Relaxed point defects in TaCuAg2Te4 (P-42m)

Each is one defect in a periodic cell, named by the atoms that it adds and removes. Nearby atoms may have rearranged, and its site needn't be the most stable one. Unless it was free, the lattice is the bulk crystal's, which may come from another functional.

One Cu vacancy (Ag16Cu7Ta8Te32), relaxed in r2SCAN:
63
Lattice="-12.7982 0 0 -12.7982 -12.7982 0 6.3991 6.3991 12.0709" pbc="T T T"
Ag -19.185 -9.604 0.022
Ag -15.992 -6.411 0.022
Ag -9.604 -6.387 0.022
Ta -6.399 -6.399 0.016
Ag -6.411 -3.194 0.022
Te -11.352 -11.352 1.608
Te -17.659 -11.308 1.587
Te -14.289 -7.937 1.587
Te -7.92 -7.92 1.607
Te -11.308 -4.861 1.587
Te -4.878 -4.878 1.607
Te -7.937 -1.49 1.587
Te -1.446 -1.446 1.608
Cu -12.798 -6.399 3.018
Cu -6.399 -6.399 3.018
Cu -6.399 0 3.018
Te -17.676 -7.92 4.429
Te -11.308 -7.937 4.449
Te -14.289 -4.861 4.449
Te -7.92 -4.878 4.429
Te -4.861 -1.49 4.449
Te -11.352 -1.446 4.427
Te -1.446 1.446 4.427
Te -7.937 1.49 4.449
Ag -19.209 -9.604 6.013
Ag -15.992 -6.387 6.013
Ta -12.798 -6.399 6.044
Ag -9.604 -6.411 6.013
Ta -6.399 -6.399 6.019
Ag -6.387 -3.194 6.013
Ta -6.399 0 6.044
Ag -12.752 -3.175 6.059
Ag -9.623 -0.046 6.059
Ag -3.175 0.046 6.059
Ta 0 0 6.081
Ag -0.046 3.175 6.059
Te -14.332 -7.902 7.639
Te -7.916 -7.916 7.614
Te -11.264 -4.897 7.639
Te -4.882 -4.882 7.614
Te -7.902 -1.534 7.639
Te -4.897 1.534 7.639
Te -1.533 -1.533 7.669
Te 1.533 1.533 7.669
Cu -6.399 -6.399 9.039
Cu -12.798 -6.399 9.053
Cu -6.399 0 9.053
Cu 0 0 9.067
Te -7.932 -4.866 10.437
Te -4.866 4.866 10.437
Te -14.301 -4.865 10.468
Te -11.281 -1.517 10.492
Te -4.865 -1.502 10.468
Te -7.933 1.502 10.468
Te -1.517 1.517 10.492
Te 1.502 4.865 10.468
Ag -16.023 -6.353 12.048
Ta -6.399 -6.399 12.025
Ag -6.353 -3.224 12.048
Ag -6.446 3.224 12.048
Ag 3.224 6.353 12.048
Ta -12.798 -6.399 12.062
Ta -6.399 0 12.062
